Relaxed structures from a DFT study of an adatom of Al on free-standing monolayer InSe

They can include metastable forms and reference structures, such as a clean host or a free molecule. Learned potentials proposed many of the starting structures, and made any amorphous part.

A slab (AlIn72Se72, charge -1), relaxed in HSE06:
145
Lattice="24.2335 0 0 -12.1167 20.9868 0 0 0 21" pbc="T T F"
Se 0 2.402 6.936
Se -10.037 19.786 6.938
Se 10.037 19.786 6.934
Se 4.058 2.343 7.022
Se 20.175 2.343 7.023
Se -2.026 5.852 7.046
Se 2.025 5.852 7.046
Se -8.062 16.307 7.047
Se 8.061 16.306 7.045
Se 12.117 16.3 7.022
Se -6.037 19.815 7.048
Se 6.036 19.815 7.045
Se 8.087 2.332 7.058
Se 12.116 2.33 7.065
Se 16.146 2.332 7.058
Se 6.063 5.838 7.058
Se 10.099 5.831 7.064
Se 14.134 5.831 7.064
Se 18.17 5.838 7.057
Se -4.04 9.333 7.064
Se 0 9.338 7.057
Se 4.039 9.334 7.064
Se 8.076 9.328 7.064
Se 12.117 9.325 7.064
Se 16.157 9.328 7.064
Se -6.053 12.821 7.064
Se -2.018 12.826 7.065
Se 2.017 12.826 7.064
Se 6.053 12.821 7.063
Se 10.092 12.816 7.057
Se 14.141 12.817 7.058
Se -4.03 16.318 7.059
Se -0.001 16.321 7.065
Se 4.029 16.317 7.057
Se -2.014 19.818 7.065
Se 2.013 19.818 7.064
In -0.001 0 7.976
In 4.05 0.004 8.249
In 20.184 0.003 8.247
In 2.028 3.505 8.248
In 22.205 3.506 8.248
In 10.095 17.478 8.246
In 14.138 17.477 8.249
In 8.091 0.003 8.315
In 12.117 0.001 8.322
In 16.143 0.002 8.313
In 6.074 3.507 8.3
In 10.103 3.501 8.318
In 14.13 3.501 8.318
In 18.159 3.507 8.301
In 0 7.009 8.301
In 4.047 7.006 8.314
In 8.084 6.999 8.318
In 12.116 6.996 8.32
In 16.15 6.999 8.318
In 20.185 7.005 8.313
In -6.059 10.493 8.322
In -2.02 10.497 8.318
In 2.019 10.497 8.318
In 6.059 10.493 8.321
In 10.097 10.486 8.318
In 14.136 10.486 8.318
In -4.036 13.989 8.319
In 0 13.991 8.321
In 4.035 13.989 8.318
In 8.073 13.978 8.312
In 12.116 13.972 8.3
In 16.16 13.978 8.314
In -6.047 17.483 8.303
In -2.016 17.487 8.32
In 2.016 17.487 8.319
In 6.046 17.482 8.3
In 0.001 0 10.749
In 4.083 0.04 11.062
In 8.085 0.003 11.12
In 12.117 0 11.127
In 16.148 0.003 11.119
In 20.151 0.041 11.06
In 2.077 3.515 11.061
In 6.089 3.515 11.107
In 10.105 3.501 11.122
In 14.129 3.501 11.122
In 18.144 3.515 11.107
In 22.157 3.514 11.061
In 0 6.999 11.104
In 4.045 7.001 11.119
In 8.085 7 11.123
In 12.117 6.995 11.124
In 16.149 7 11.122
In 20.188 7 11.119
In -6.059 10.493 11.126
In -2.019 10.495 11.122
In 2.018 10.495 11.122
In 6.058 10.493 11.126
In 10.097 10.485 11.122
In 14.137 10.485 11.122
In -4.037 13.991 11.123
In 0 13.991 11.125
In 4.037 13.991 11.122
In 8.076 13.982 11.118
In 12.117 13.955 11.106
In 16.157 13.983 11.119
In 10.111 17.43 11.059
In 14.123 17.43 11.062
In -6.055 17.487 11.106
In -2.019 17.487 11.124
In 2.019 17.487 11.123
In 6.055 17.487 11.102
Se 0.001 2.233 12.228
Se -10.182 19.869 12.228
Se 10.183 19.869 12.225
Se 4.051 2.339 12.353
Se 8.081 2.333 12.375
Se 12.117 2.331 12.381
Se 16.152 2.332 12.374
Se 20.182 2.338 12.352
Se -2.013 5.808 12.354
Se 2.013 5.808 12.355
Se 6.061 5.832 12.375
Se 10.098 5.83 12.379
Se 14.136 5.83 12.379
Se 18.173 5.832 12.374
Se -4.036 9.324 12.378
Se 0 9.318 12.373
Se 4.036 9.325 12.378
Se 8.077 9.328 12.381
Se 12.117 9.327 12.379
Se 16.156 9.327 12.38
Se -6.059 12.829 12.379
Se -2.02 12.825 12.379
Se 2.02 12.825 12.378
Se 6.059 12.829 12.378
Se 10.096 12.822 12.374
Se 14.137 12.822 12.374
Se -8.093 16.339 12.356
Se -4.047 16.327 12.375
Se 0 16.323 12.379
Se 4.047 16.328 12.373
Se 8.093 16.339 12.353
Se 12.116 16.308 12.352
Se -6.08 19.825 12.357
Se -2.023 19.819 12.379
Se 2.024 19.819 12.378
Se 6.081 19.825 12.354
Al -12.115 20.983 14.066

A slab (AlIn72Se72, charge -1), relaxed in HSE06:
145
Lattice="24.2335 0 0 -12.1167 20.9868 0 0 0 21" pbc="T T F"
Se 4.041 2.444 6.783
Se -5.974 19.765 6.757
Se 8.092 2.335 6.89
Se 12.143 2.326 6.927
Se 2.014 5.85 6.945
Se 10.117 5.836 6.907
Se 14.162 5.818 6.95
Se 6.073 5.888 6.884
Se 12.132 9.329 6.944
Se 4.029 9.358 6.928
Se 8.086 9.359 6.908
Se 2 12.834 6.948
Se 6.053 12.843 6.947
Se 10.102 12.848 6.946
Se -0.012 16.321 6.944
Se 8.065 16.319 6.937
Se -2.001 19.818 6.927
Se 0.044 2.274 7.041
Se 16.189 2.318 6.98
Se 20.23 2.302 7.01
Se -2.006 5.79 7
Se 18.197 5.804 6.984
Se -4.041 9.308 6.982
Se -0.017 9.33 6.96
Se 16.166 9.312 6.972
Se -6.08 12.824 6.985
Se -2.043 12.824 6.967
Se 14.144 12.82 6.971
Se -4.059 16.309 6.952
Se 4.032 16.329 6.961
Se -10.02 19.835 7.015
Se 2.031 19.821 6.956
Se 6.079 19.814 6.979
Se -8.156 16.353 7.096
Se 12.195 16.37 7.108
Se 10.149 19.838 7.077
In 4.237 0.106 8.116
In 6.045 3.523 8.099
In 8.094 7.016 8.149
In -4.076 20.967 8.129
In 2.074 3.498 8.206
In 10.101 3.493 8.152
In 14.152 3.483 8.203
In 18.214 3.471 8.246
In -4.018 6.971 8.241
In 0.01 6.994 8.221
In 4.046 7.012 8.167
In 12.129 6.986 8.182
In 16.175 6.976 8.22
In -6.056 10.488 8.231
In -2.027 10.494 8.223
In 2.008 10.499 8.198
In 6.06 10.502 8.178
In 10.103 10.504 8.178
In 14.144 10.488 8.216
In -4.059 13.999 8.228
In -0.02 13.997 8.206
In 4.025 13.993 8.201
In 8.077 14.003 8.207
In 12.127 13.988 8.226
In -6.062 17.545 8.186
In -2.039 17.493 8.188
In 2.003 17.489 8.204
In 6.062 17.483 8.221
In 10.077 17.474 8.224
In -0.002 20.984 8.194
In 4.054 20.967 8.225
In -1.964 3.448 8.264
In 16.141 13.993 8.261
In 8.093 20.962 8.29
In -10.075 17.642 8.44
In -12.016 20.941 8.42
In 3.797 0.176 10.897
In 10.097 3.486 10.948
In 6.075 3.551 10.899
In 8.092 7.01 10.945
In -4.192 20.983 10.934
In 14.144 3.477 11.001
In 18.218 3.462 11.046
In 2.096 3.569 11.023
In -4.008 6.957 11.039
In 0.004 7.002 11.018
In 4.059 7.03 10.967
In 12.124 6.973 10.979
In 16.176 6.966 11.018
In -2.034 10.504 11.021
In 2.003 10.502 10.998
In 6.055 10.498 10.977
In 10.08 10.46 10.975
In 14.142 10.465 11.016
In 18.18 10.479 11.03
In 12.066 13.855 11.013
In -4.08 14.018 11.026
In -0.034 14.005 11.005
In 4.009 13.989 10.998
In 8.055 13.986 11.01
In 10.019 17.449 11
In -2.073 17.506 10.986
In 1.977 17.49 11.003
In 6.03 17.472 11.027
In -6.139 17.563 10.99
In -0.058 20.984 10.991
In 4.016 20.964 11.025
In 0.909 0.035 11.135
In -1.93 3.398 11.061
In 16.127 13.973 11.054
In 8.055 20.933 11.093
In 14.038 17.54 11.29
Se 10.198 19.817 12.107
Se 8.063 2.341 12.166
Se 12.104 2.332 12.236
Se 10.093 5.818 12.209
Se 6.089 5.873 12.199
Se 8.066 9.317 12.232
Se 12.103 9.3 12.238
Se 4.038 9.354 12.237
Se 6.029 12.818 12.245
Se -4.102 16.369 12.241
Se -2.117 19.848 12.204
Se -6.263 19.909 12.179
Se 0.142 2.339 12.307
Se 16.158 2.316 12.269
Se 20.228 2.3 12.317
Se 4.142 2.469 12.255
Se -1.984 5.786 12.273
Se 14.137 5.812 12.252
Se 18.189 5.806 12.286
Se 2.054 5.909 12.263
Se -4.033 9.306 12.277
Se -0.01 9.345 12.266
Se 16.159 9.298 12.272
Se -6.068 12.806 12.29
Se -2.05 12.844 12.266
Se 1.988 12.833 12.254
Se 10.034 12.751 12.275
Se 14.114 12.775 12.301
Se 11.977 16.158 12.281
Se -8.071 16.295 12.303
Se -0.051 16.338 12.251
Se 3.99 16.314 12.258
Se 8.02 16.289 12.303
Se 1.963 19.82 12.255
Se 5.999 19.785 12.314
Se -10.693 19.325 13.146
Al 11.339 18.48 14.243

A slab (AlIn72Se72, charge +2, net moment 1 μB), relaxed in rev-vdW-DF2:
145
Lattice="24.2958 0 0 -12.1479 21.0408 0 0 0 21" pbc="T T F"
Se 0.023 2.35 7.25
Se 20.223 2.349 7.249
Se 4.083 2.331 7.348
Se -2.024 5.911 7.286
Se 2.036 5.876 7.347
Se 18.212 5.875 7.35
Se -10.064 19.837 7.286
Se 6.017 19.838 7.289
Se 10.123 19.844 7.251
Se 8.106 2.337 7.368
Se 12.143 2.337 7.369
Se 16.166 2.331 7.352
Se 6.082 5.848 7.368
Se 10.124 5.845 7.372
Se 14.166 5.848 7.369
Se -4.052 9.371 7.357
Se 0.004 9.372 7.357
Se 4.053 9.357 7.368
Se 8.1 9.351 7.372
Se 12.148 9.351 7.372
Se 16.195 9.356 7.369
Se -6.071 12.859 7.368
Se -2.024 12.864 7.365
Se 2.024 12.859 7.368
Se 6.072 12.853 7.37
Se 10.124 12.85 7.37
Se 14.176 12.852 7.369
Se 8.078 16.34 7.351
Se 12.169 16.34 7.35
Se -8.082 16.351 7.358
Se -4.043 16.361 7.365
Se -0.004 16.362 7.366
Se 4.035 16.352 7.36
Se -6.054 19.864 7.357
Se -2.023 19.869 7.368
Se 2.007 19.864 7.359
In -2.025 3.545 8.44
In -12.113 21.019 8.44
In 8.066 21.021 8.445
In 2.045 3.518 8.54
In 18.205 3.517 8.545
In 10.124 17.511 8.546
In -4.052 7.044 8.629
In 0.005 7.044 8.628
In -10.098 17.514 8.629
In 6.051 17.515 8.632
In -8.069 21.028 8.628
In 4.022 21.028 8.632
In 8.111 0 8.661
In 12.138 0 8.662
In 6.104 3.519 8.658
In 10.124 3.512 8.665
In 14.145 3.519 8.661
In 4.076 7.032 8.658
In 8.108 7.018 8.665
In 12.14 7.018 8.666
In 16.172 7.031 8.66
In -6.08 10.529 8.661
In -2.024 10.536 8.655
In 2.032 10.53 8.661
In 6.08 10.517 8.665
In 10.124 10.51 8.666
In 14.168 10.517 8.665
In -8.093 14.016 8.661
In -4.047 14.028 8.662
In -0.001 14.028 8.662
In 4.045 14.017 8.662
In 8.097 13.996 8.662
In 12.152 13.995 8.661
In -6.059 17.525 8.655
In -2.024 17.531 8.662
In 2.012 17.526 8.656
In -2.027 3.646 11.237
In -12.026 20.967 11.237
In 7.981 20.973 11.243
In 2.202 3.609 11.362
In 18.051 3.607 11.368
In -4.06 7.042 11.438
In 0.012 7.042 11.437
In 10.125 17.333 11.369
In -10.103 17.509 11.439
In 6.056 17.51 11.441
In -8.067 21.036 11.437
In 4.021 21.036 11.441
In 8.109 -0.001 11.469
In 12.14 -0.001 11.47
In 6.114 3.521 11.469
In 10.124 3.512 11.475
In 14.135 3.521 11.472
In 4.083 7.04 11.469
In 8.11 7.019 11.474
In 12.139 7.019 11.475
In 16.166 7.039 11.471
In -6.077 10.528 11.469
In -2.024 10.531 11.463
In 2.03 10.528 11.469
In 6.08 10.517 11.475
In 10.124 10.509 11.475
In 14.168 10.517 11.475
In -8.093 14.019 11.469
In -4.047 14.028 11.47
In -0.001 14.028 11.47
In 4.045 14.019 11.47
In 8.093 13.986 11.472
In 12.156 13.986 11.471
In -6.063 17.528 11.463
In -2.024 17.531 11.47
In 2.016 17.528 11.464
Se -0.066 2.299 12.6
Se 20.319 2.297 12.612
Se 10.126 19.954 12.609
Se 4.05 2.334 12.743
Se 16.199 2.334 12.746
Se -2.023 5.825 12.712
Se 2.022 5.845 12.743
Se 18.226 5.846 12.745
Se 8.097 16.367 12.748
Se 12.153 16.366 12.746
Se -10.138 19.881 12.714
Se 6.093 19.882 12.716
Se 8.103 2.333 12.77
Se 12.145 2.333 12.772
Se 6.078 5.846 12.768
Se 10.124 5.844 12.771
Se 14.169 5.847 12.77
Se -4.047 9.345 12.754
Se -0.001 9.344 12.753
Se 4.048 9.356 12.77
Se 8.099 9.351 12.772
Se 12.149 9.351 12.772
Se 16.2 9.356 12.771
Se -6.071 12.858 12.765
Se -2.024 12.856 12.763
Se 2.024 12.858 12.766
Se 6.069 12.856 12.772
Se 10.124 12.853 12.77
Se 14.179 12.856 12.771
Se -8.102 16.369 12.754
Se -4.05 16.365 12.763
Se 0.002 16.365 12.764
Se 4.055 16.369 12.756
Se -6.079 19.873 12.753
Se -2.024 19.869 12.766
Se 2.032 19.873 12.756
Al 22.283 1.174 13.751

A slab (AlIn72Se72, charge +1), relaxed in rev-vdW-DF2:
145
Lattice="24.2958 0 0 -12.1479 21.0408 0 0 0 21" pbc="T T F"
Se 0.002 2.405 6.878
Se -10.064 19.839 6.882
Se 10.066 19.838 6.875
Se 4.068 2.348 6.96
Se 8.107 2.338 6.997
Se 12.148 2.337 7.001
Se 16.189 2.339 6.991
Se 20.23 2.349 6.955
Se 10.125 5.846 7.002
Se 14.171 5.846 7
Se -2.029 5.864 6.98
Se 2.031 5.863 6.983
Se 6.079 5.851 6.996
Se 18.218 5.852 6.992
Se 12.149 9.349 7.001
Se -4.05 9.357 6.999
Se 0 9.36 6.993
Se 4.051 9.355 6.999
Se 8.098 9.351 7.001
Se 16.198 9.353 7.001
Se -6.071 12.856 7.001
Se -2.024 12.859 7
Se 2.023 12.859 6.999
Se 6.071 12.854 6.998
Se 10.121 12.851 6.993
Se 14.177 12.851 6.995
Se 12.15 16.344 6.958
Se -8.085 16.351 6.985
Se -4.043 16.361 6.995
Se -0.001 16.364 6.999
Se 4.042 16.36 6.99
Se 8.087 16.351 6.979
Se -6.055 19.868 6.986
Se -2.021 19.871 7.001
Se 2.019 19.871 6.997
Se 6.056 19.868 6.978
In -0.001 0 7.966
In 4.061 0.006 8.225
In 20.237 0.005 8.216
In 2.035 3.514 8.223
In 22.262 3.514 8.218
In 10.123 17.522 8.219
In 14.174 17.522 8.223
In 8.111 0.004 8.288
In 12.148 0.002 8.293
In 16.185 0.004 8.281
In 6.09 3.516 8.277
In 10.13 3.511 8.292
In 14.167 3.511 8.289
In 18.207 3.516 8.271
In 0.001 7.026 8.272
In 4.059 7.023 8.286
In 8.106 7.017 8.292
In 12.148 7.014 8.294
In 16.191 7.017 8.29
In 20.238 7.023 8.284
In -6.075 10.52 8.294
In -2.025 10.524 8.29
In 2.026 10.524 8.289
In 6.076 10.52 8.293
In 10.124 10.513 8.291
In 14.172 10.513 8.292
In -4.046 14.025 8.291
In 0 14.027 8.291
In 4.047 14.025 8.288
In 8.096 14.015 8.283
In 12.148 14.009 8.275
In 16.201 14.015 8.287
In -6.063 17.528 8.276
In -2.021 17.533 8.291
In 2.022 17.533 8.288
In 6.064 17.528 8.268
In -0.002 0 10.747
In 4.093 0.041 11.038
In 20.202 0.04 11.029
In 2.081 3.524 11.036
In 22.214 3.526 11.031
In 10.136 17.477 11.032
In 14.16 17.475 11.036
In 8.107 0.004 11.096
In 12.149 0.001 11.101
In 16.189 0.004 11.089
In 6.105 3.524 11.086
In 10.132 3.511 11.1
In 14.166 3.511 11.097
In 18.193 3.523 11.081
In 0 7.018 11.077
In 4.057 7.019 11.094
In 8.107 7.019 11.1
In 12.149 7.014 11.102
In 16.191 7.018 11.098
In 20.239 7.019 11.091
In -6.075 10.52 11.102
In -2.024 10.522 11.097
In 2.024 10.522 11.097
In 6.075 10.52 11.101
In 10.123 10.512 11.099
In 14.173 10.512 11.099
In -4.047 14.027 11.099
In 0 14.027 11.099
In 4.048 14.027 11.095
In 8.098 14.018 11.091
In 12.148 13.993 11.084
In 16.198 14.018 11.095
In -6.07 17.532 11.081
In -2.023 17.533 11.098
In 2.024 17.533 11.095
In 6.07 17.532 11.073
Se -0.002 2.252 12.243
Se -10.2 19.915 12.244
Se 10.196 19.915 12.244
Se 4.058 2.344 12.367
Se 8.101 2.339 12.389
Se 12.15 2.337 12.393
Se 16.197 2.338 12.384
Se 20.24 2.341 12.361
Se -2.018 5.821 12.363
Se 2.018 5.822 12.366
Se 6.076 5.847 12.388
Se 10.124 5.845 12.393
Se 14.174 5.844 12.392
Se 18.222 5.845 12.385
Se -4.046 9.347 12.389
Se 0 9.34 12.384
Se 4.047 9.348 12.389
Se 8.098 9.353 12.394
Se 12.148 9.352 12.393
Se 16.198 9.351 12.393
Se -6.075 12.862 12.391
Se -2.025 12.858 12.39
Se 2.026 12.858 12.388
Se 6.076 12.863 12.388
Se 10.123 12.857 12.386
Se 14.173 12.857 12.388
Se -8.116 16.382 12.368
Se -4.058 16.37 12.386
Se 0.001 16.366 12.389
Se 4.06 16.371 12.381
Se 8.115 16.383 12.362
Se 12.146 16.356 12.364
Se -6.097 19.878 12.369
Se -2.028 19.871 12.391
Se 2.031 19.871 12.387
Se 6.098 19.878 12.36
Al -0.003 0 14.125

A slab (AlIn72Se72, net moment 1 μB), relaxed in rev-vdW-DF2:
145
Lattice="24.2958 0 0 -12.1479 21.0408 0 0 0 21" pbc="T T F"
Se 0.015 2.344 6.969
Se 4.065 2.334 7.031
Se 8.102 2.336 7.043
Se 12.143 2.336 7.041
Se 16.18 2.334 7.025
Se 20.233 2.345 6.966
Se 6.078 5.846 7.041
Se 10.123 5.845 7.042
Se 14.169 5.847 7.039
Se -2.025 5.884 6.99
Se 2.03 5.859 7.028
Se 18.216 5.862 7.026
Se -4.051 9.365 7.039
Se 0.001 9.364 7.038
Se 4.05 9.356 7.042
Se 8.099 9.352 7.043
Se 12.148 9.353 7.044
Se 16.196 9.357 7.044
Se -6.072 12.861 7.049
Se -2.025 12.863 7.047
Se 2.022 12.86 7.046
Se 6.071 12.856 7.044
Se 10.124 12.855 7.045
Se 14.176 12.857 7.048
Se -8.089 16.358 7.045
Se -4.046 16.363 7.049
Se -0.004 16.363 7.047
Se 4.039 16.357 7.041
Se 8.088 16.352 7.033
Se 12.159 16.352 7.035
Se -10.09 19.852 6.998
Se -6.063 19.866 7.042
Se -2.026 19.869 7.046
Se 2.013 19.866 7.039
Se 6.04 19.851 6.992
Se 10.125 19.854 6.97
In -2.024 3.527 8.202
In -12.131 21.031 8.21
In 8.081 21.03 8.202
In 8.104 0 8.336
In 12.141 0 8.334
In 2.032 3.511 8.273
In 6.087 3.512 8.33
In 10.123 3.51 8.333
In 14.159 3.512 8.326
In 18.213 3.512 8.267
In -4.051 7.028 8.311
In 0.002 7.028 8.311
In 4.06 7.022 8.328
In 8.103 7.016 8.333
In 12.144 7.016 8.332
In 16.186 7.023 8.328
In -6.077 10.526 8.337
In -2.024 10.529 8.333
In 2.028 10.525 8.334
In 6.076 10.519 8.334
In 10.123 10.516 8.335
In 14.17 10.519 8.337
In -8.096 14.022 8.341
In -4.048 14.028 8.342
In -0.001 14.028 8.339
In 4.047 14.021 8.336
In 8.097 14.013 8.333
In 12.15 14.013 8.336
In -10.112 17.525 8.319
In -6.067 17.53 8.338
In -2.025 17.533 8.34
In 2.017 17.53 8.334
In 6.062 17.525 8.315
In 10.123 17.524 8.277
In -8.086 21.035 8.317
In 4.036 21.035 8.312
In -2.022 3.573 11.003
In -12.092 21.01 11.011
In 8.041 21.005 11.003
In 4.062 -0.002 11.127
In 8.102 0 11.145
In 12.143 0 11.143
In 6.09 3.513 11.14
In 10.123 3.51 11.142
In 14.154 3.513 11.137
In 2.101 3.551 11.091
In 18.139 3.555 11.083
In -4.054 7.026 11.121
In 0.005 7.026 11.121
In 4.063 7.025 11.138
In 8.103 7.016 11.143
In 12.143 7.016 11.141
In 16.182 7.026 11.138
In -6.076 10.524 11.146
In -2.025 10.526 11.141
In 2.027 10.524 11.142
In 6.076 10.519 11.144
In 10.123 10.515 11.144
In 14.17 10.519 11.147
In -8.096 14.024 11.15
In -0.001 14.028 11.148
In 4.047 14.023 11.145
In 8.095 14.009 11.143
In 12.151 14.009 11.146
In 10.123 17.443 11.094
In -10.115 17.524 11.13
In -6.069 17.531 11.147
In -2.025 17.533 11.149
In 2.02 17.531 11.143
In 6.065 17.523 11.126
In 4.035 21.039 11.122
In -4.048 14.028 11.151
Se -0.027 2.325 12.332
Se 20.269 2.324 12.322
Se 10.121 19.901 12.331
Se 4.048 2.337 12.423
Se 8.1 2.338 12.436
Se 12.147 2.337 12.434
Se 16.197 2.336 12.418
Se -2.025 5.827 12.4
Se 2.022 5.846 12.42
Se 6.075 5.846 12.433
Se 10.123 5.845 12.434
Se 14.171 5.845 12.431
Se 18.224 5.845 12.419
Se -4.047 9.345 12.429
Se -0.001 9.345 12.428
Se 4.049 9.352 12.435
Se 8.098 9.351 12.435
Se 12.147 9.35 12.436
Se 16.198 9.352 12.437
Se -6.073 12.858 12.441
Se -2.024 12.856 12.439
Se 2.024 12.857 12.437
Se 6.072 12.857 12.438
Se 10.123 12.855 12.437
Se 14.174 12.857 12.441
Se -8.103 16.369 12.435
Se -4.05 16.366 12.442
Se 0.002 16.366 12.439
Se 4.053 16.368 12.43
Se 8.096 16.366 12.425
Se 12.149 16.367 12.427
Se -10.139 19.882 12.407
Se -6.079 19.875 12.432
Se -2.024 19.872 12.438
Se 2.03 19.874 12.428
Se 6.088 19.881 12.402
Al 22.245 1.175 14.034

A slab (AlIn72Se72, charge -1), relaxed in rev-vdW-DF2:
145
Lattice="24.2958 0 0 -12.1479 21.0408 0 0 0 21" pbc="T T F"
Se 20.154 2.272 6.722
Se -2.016 5.958 6.751
Se 8.076 2.334 6.939
Se 12.129 2.34 6.928
Se 16.171 2.336 6.899
Se 10.092 5.835 6.946
Se 14.149 5.839 6.903
Se 18.214 5.845 6.868
Se 8.076 9.334 6.948
Se 12.123 9.342 6.922
Se -4.066 9.404 6.869
Se 0.001 9.373 6.92
Se 16.179 9.355 6.887
Se 6.068 12.846 6.95
Se 10.109 12.846 6.941
Se -6.087 12.885 6.891
Se -2.024 12.888 6.906
Se 2.03 12.867 6.931
Se 14.155 12.858 6.921
Se -8.11 16.385 6.921
Se -4.056 16.382 6.926
Se 0.006 16.375 6.925
Se 4.059 16.365 6.939
Se 12.13 16.357 6.938
Se -6.069 19.864 6.903
Se -2.03 19.878 6.932
Se 2.022 19.871 6.916
Se 6.078 19.854 6.92
Se -0.085 2.362 6.971
Se 4.004 2.353 6.993
Se 1.982 5.808 6.985
Se 6.038 5.831 6.96
Se 4.032 9.327 6.962
Se 8.108 16.366 6.953
Se -10.217 19.922 7.068
Se 10.187 19.901 7.053
In 18.261 3.479 8.135
In -4.023 7.027 8.111
In 12.152 0.002 8.212
In 16.206 0.004 8.193
In 20.235 0.057 8.188
In 10.103 3.492 8.228
In 14.17 3.504 8.203
In 22.056 3.615 8.159
In -0.057 7.013 8.208
In 8.061 6.994 8.241
In 12.135 7 8.209
In 16.199 7.004 8.166
In -2.035 10.536 8.181
In 2.009 10.526 8.226
In 6.052 10.504 8.24
In 10.104 10.504 8.224
In 14.162 10.509 8.194
In 18.207 10.535 8.169
In -4.058 14.034 8.195
In 0.001 14.035 8.211
In 4.047 14.031 8.23
In 8.09 14.025 8.234
In 12.135 14.022 8.224
In 16.187 14.036 8.193
In -6.084 17.546 8.218
In -2.023 17.538 8.213
In 2.032 17.542 8.216
In 6.08 17.542 8.233
In 14.151 17.532 8.222
In -8.089 21.037 8.198
In -4.064 21.038 8.221
In 6.048 3.491 8.256
In 3.994 6.977 8.252
In 10.127 17.538 8.26
In -0.042 0.163 8.421
In 1.927 3.47 8.359
In 18.381 3.491 10.949
In -4.037 7.032 10.921
In 12.173 0.004 11.018
In 16.235 0.016 11
In 20.307 0.069 11.002
In 10.129 3.489 11.035
In 14.224 3.502 11.008
In -1.673 3.608 10.96
In 8.059 6.985 11.048
In 12.143 6.993 11.015
In 16.207 6.994 10.97
In -0.066 7.075 11.031
In 2.017 10.534 11.03
In 6.043 10.491 11.047
In 10.104 10.493 11.03
In 14.168 10.493 11
In 18.215 10.521 10.973
In -2.046 10.55 10.988
In -4.055 14.034 11.001
In 0.006 14.038 11.018
In 4.055 14.042 11.036
In 8.087 14.014 11.04
In 12.138 13.996 11.031
In 16.212 13.991 10.998
In 14.207 17.393 11.017
In -6.071 17.538 11.029
In -2.01 17.538 11.018
In 2.044 17.55 11.022
In 6.103 17.561 11.039
In -8.052 21.018 10.984
In -4.042 21.033 11.032
In 1.318 3.511 11.142
In 6.064 3.477 11.066
In 3.973 6.939 11.058
In 10.139 17.512 11.06
In 0.044 0.057 11.276
Se 3.897 2.364 12.147
Se 20.459 2.415 12.229
Se 18.248 5.842 12.22
Se 8.115 2.318 12.34
Se 12.185 2.341 12.303
Se 16.29 2.363 12.253
Se 6.04 5.82 12.35
Se 10.116 5.833 12.314
Se 14.186 5.844 12.289
Se -2.09 5.942 12.312
Se 4.016 9.318 12.32
Se 8.082 9.331 12.329
Se 12.145 9.333 12.303
Se 16.202 9.333 12.269
Se -4.07 9.369 12.253
Se -0.03 9.422 12.31
Se -6.066 12.842 12.29
Se 6.061 12.842 12.326
Se 10.114 12.83 12.321
Se 14.181 12.829 12.292
Se -2.032 12.883 12.294
Se 2.027 12.879 12.319
Se -8.052 16.297 12.328
Se 8.098 16.345 12.337
Se 12.16 16.316 12.348
Se -4.038 16.367 12.3
Se 0.016 16.378 12.307
Se 4.066 16.386 12.318
Se -10.015 19.727 12.301
Se -6.054 19.865 12.34
Se -2.002 19.874 12.307
Se 2.057 19.89 12.303
Se 6.119 19.915 12.292
Se 1.913 5.859 12.351
Se 10.093 19.834 12.353
Se 0.504 1.856 13.169
Al 2.678 0.913 14.278
